Relaxed surfaces of CaNiAs (P-6m2)

Miller indices refer to the conventional cell with roughly a = 4.0 Å, c = 4.1 Å. A slab's termination, or an adsorbate's site, needn't be the most stable one. Unless it was free, the lattice is the bulk crystal's, which may come from another functional.

A (10-11) slab (3 As, 3 Ca and 3 Ni atoms), relaxed in RPBE with the first 5 atoms held:
9
Lattice="4.0618 0 0 2.0309 5.5429 0 0 0 21.3632" pbc="T T F"
Ni 2.031 0.795 6.411
Ca 4.062 3.236 6.868
As 4.062 0.081 7.092
Ni 2.031 4.222 8.979
Ca 2.031 1.078 9.432
As 4.062 3.487 9.945
Ni 4.062 1.996 11.777
Ca 2.031 4.409 12.112
As 2.031 1.268 12.537

A (10-11) slab with H added as an adsorbate (6 As, 6 Ca, 1 H and 6 Ni atoms), relaxed in RPBE with the first 10 atoms held:
19
Lattice="2.0309 5.5429 0 -8.1235 0 0 0 0 21.3632" pbc="T T F"
As -6.093 1.277 6.344
As -2.031 1.277 6.344
Ca -6.093 4.41 6.782
Ca -2.031 4.41 6.782
Ni -4.062 2.003 7.119
Ni 0 2.003 7.119
As -4.062 3.478 8.979
As 0 3.478 8.979
Ca -6.093 1.078 9.432
Ca -2.031 1.078 9.432
Ni -6.086 4.247 9.897
Ni -2.04 4.194 9.955
As 0.064 0.173 11.712
As -4.145 0.074 11.799
Ca -4.148 3.3 12.101
Ca 0.073 3.295 12.09
Ni -2.043 0.767 12.356
Ni -6.096 1.077 12.567
H -6.099 2.525 13.236

A (10-11) slab with H added as an adsorbate (6 As, 6 Ca, 1 H and 6 Ni atoms), relaxed in RPBE with the first 10 atoms held:
19
Lattice="2.0309 5.5429 0 -8.1235 0 0 0 0 21.3632" pbc="T T F"
As -6.093 1.277 6.344
As -2.031 1.277 6.344
Ca -6.093 4.41 6.782
Ca -2.031 4.41 6.782
Ni -4.062 2.003 7.119
Ni 0 2.003 7.119
As -4.062 3.478 8.979
As 0 3.478 8.979
Ca -6.093 1.078 9.432
Ca -2.031 1.078 9.432
Ni -6.078 4.2 9.986
Ni -2.046 4.21 9.979
As -4.084 0.159 11.757
As 0.026 0.156 11.753
Ca -0.022 3.264 12.009
Ca -4.04 3.223 12.118
Ni -2.027 0.823 12.379
Ni -6.093 0.421 12.787
H -4.063 4.918 13.907
